Relaxed structures from a DFT study of the reaction C6H11O* + H* → C6H12O at a full inhibitor layer of 3-hexyne (bound by hexyne + H* → C6H11*; 2.8 per nm²) on Cu2O(100) with 5.6 bridging OH per nm² (a model of copper's native oxide)

They can include metastable forms and reference structures, such as a clean host or a free molecule. Learned potentials proposed many of the starting structures, and made any amorphous part.

A slab (C18Cu64H44O39), relaxed in r2SCAN+rVV10 with the first 56 atoms held:
165
Lattice="11.9648 0 0 0 11.9648 0 0 0 30" pbc="T T F"
H 2.984 0.804 6.008
H 8.967 0.816 6.012
H 5.975 3.802 6.002
H 11.955 3.81 6.005
H 2.991 6.791 6.003
H 8.97 6.787 6
H 5.982 9.79 6.003
H 11.963 9.783 6.015
O 5.976 2.989 6.521
O 11.957 2.994 6.521
O 2.989 5.976 6.522
O 8.971 5.975 6.521
O 5.98 8.975 6.521
O 11.962 8.967 6.53
O 2.984 11.954 6.526
O 8.966 11.963 6.525
Cu 1.565 0.014 7.71
Cu 4.402 0.014 7.711
Cu 7.549 0.019 7.712
Cu 10.384 0.017 7.71
Cu 1.411 3.013 7.706
Cu 4.558 3.011 7.706
Cu 7.394 3.013 7.707
Cu 10.54 3.014 7.707
Cu 1.57 6.001 7.707
Cu 4.406 5.999 7.709
Cu 7.552 5.999 7.706
Cu 10.388 6.001 7.708
Cu 1.416 8.988 7.714
Cu 4.563 8.997 7.707
Cu 7.397 8.995 7.708
Cu 10.542 8.988 7.713
O 5.975 0.001 8.656
O 2.984 2.989 8.651
O 8.967 2.991 8.653
O 5.98 5.982 8.652
O 11.962 5.983 8.652
O 2.992 8.972 8.655
O 8.968 8.971 8.656
O 11.957 11.963 8.655
Cu 2.983 1.487 9.713
Cu 5.978 1.505 9.71
Cu 8.969 1.488 9.714
Cu 11.959 1.503 9.708
Cu 2.985 4.491 9.708
Cu 5.98 4.481 9.716
Cu 8.97 4.493 9.71
Cu 11.96 4.482 9.714
Cu 2.989 7.469 9.715
Cu 5.978 7.486 9.708
Cu 8.969 7.469 9.718
Cu 11.961 7.485 9.71
Cu 2.986 10.476 9.71
Cu 5.977 10.463 9.717
Cu 8.969 10.476 9.71
Cu 11.958 10.46 9.715
O 2.895 0.004 10.788
O 0.188 2.987 10.775
O 5.924 2.994 10.789
O 2.955 5.969 10.801
O 9.006 5.979 10.785
O 0.012 8.967 10.797
O 5.996 8.974 10.788
O 8.879 11.957 10.787
Cu 7.366 0.027 11.843
Cu 1.747 2.945 11.797
Cu 7.476 2.939 11.78
Cu 10.606 2.895 11.776
Cu 7.502 5.945 11.839
Cu 1.518 8.765 11.841
Cu 4.483 8.796 11.817
Cu 10.383 11.83 11.832
Cu 4.355 0.113 11.879
Cu 1.473 5.883 11.899
Cu 4.46 5.908 11.868
Cu 10.484 5.933 11.877
Cu 10.493 8.935 11.89
Cu 7.495 8.961 11.86
Cu 1.422 11.897 11.883
Cu 4.512 2.948 11.98
O 9.037 2.812 12.737
O 5.859 0.178 12.905
O 5.998 5.951 12.886
O 3.014 8.655 12.913
O 8.986 8.957 12.946
O 11.87 11.74 12.9
O 11.944 5.865 12.982
O 3.082 2.742 13.115
Cu 3.019 10.523 13.207
Cu 9.072 4.418 13.651
Cu 8.908 1.317 13.816
Cu 5.921 7.563 13.782
Cu 0.387 10.253 13.843
Cu 5.708 10.544 13.775
Cu 11.61 1.303 13.912
Cu 6.189 1.675 13.925
Cu 11.728 4.263 13.904
Cu 6.116 4.395 13.864
Cu 0.315 7.416 13.898
Cu 8.835 7.374 13.86
Cu 8.793 10.506 13.899
Cu 3.381 4.358 13.977
Cu 3.147 7.188 13.987
Cu 1.59 2.672 14.259
O 8.922 5.834 14.868
O 5.706 9.061 14.863
O 11.838 2.768 14.964
O 0.698 8.853 15.011
O 6.289 3.058 15.132
O 8.593 11.927 15.051
O 3.3 5.782 15.163
H 6.43 9.135 15.497
H 7.149 3.19 15.567
H 9.268 11.908 15.742
H 11.373 6.24 15.82
H 6.655 6.639 15.897
C 8.414 5.497 16.089
H 9.579 3.774 16.17
H 8.634 8.259 16.238
H 11.478 10.821 16.154
C 0.234 8.873 16.306
H 4.316 3.774 16.382
C 3.794 5.823 16.44
H 3.97 7.892 16.407
H 1.78 3.957 16.633
C 8.801 4.351 16.676
C 7.436 6.473 16.654
H 1.553 7.293 16.75
C 11.586 9.951 16.808
C 11.52 6.488 16.878
C 4.092 6.996 17.016
C 3.85 4.473 17.086
C 0.559 7.621 17.066
C 8.044 7.818 17.052
H 10.543 6.752 17.28
H 7.257 8.526 17.327
H 8.016 1.795 17.375
H 11.858 5.576 17.374
C 2.462 3.968 17.488
H 6.932 6.031 17.513
H 8.988 10.401 17.613
H 9.913 11.892 17.834
H 2.516 2.951 17.882
H 8.704 7.722 17.915
H 9.643 2.114 17.981
C 8.359 3.844 18.018
H 4.502 4.505 17.961
C 8.585 2.341 18.133
H 0.639 7.861 18.128
H 7.302 4.073 18.194
C 11.058 10.096 18.202
C 9.752 10.885 18.226
H 2.027 4.611 18.256
C 4.526 7.213 18.43
H 5.393 7.884 18.443
H 10.902 9.113 18.653
H 8.917 4.346 18.82
H 11.788 10.613 18.839
H 4.859 6.277 18.884
H 3.057 8.757 18.864
H 8.293 1.96 19.113
H 9.36 10.993 19.238
C 3.431 7.831 19.306
H 2.586 7.147 19.402
H 3.806 8.057 20.306

A molecule (C6H12O), relaxed in r2SCAN+rVV10:
19
C6H12O
O -1.556 0.683 0.321
H -1.558 1.073 -0.559
H 1.453 -0.681 -0.164
C 0.489 -0.605 -2.899
C 0.547 0.472 -1.813
C 0.577 -0.102 -0.432
C -0.382 -0.001 0.495
C -0.315 -0.599 1.861
C -0.308 0.459 2.967
H 0.51 -0.165 -3.898
H -0.418 -1.203 -2.804
H 1.34 -1.282 -2.811
H -0.3 1.158 -1.947
H 1.438 1.09 -1.971
H -1.181 -1.255 1.996
H 0.579 -1.221 1.923
H -1.204 1.076 2.917
H 0.56 1.113 2.868
H -0.271 -0.011 3.95
